Relaxed crystal structures

La4Al2O (I4/mmm), relaxed in r2SCAN+rVV10:
{"group": "I4/mmm", "cell": {"a": 4.883, "c": 16.749}, "sites": [["La", "4c", 0, 0.5, 0], ["La", "4e", 0, 0, 0.1754], ["Al", "4e", 0, 0, 0.3652], ["O", "2a", 0, 0, 0]]}
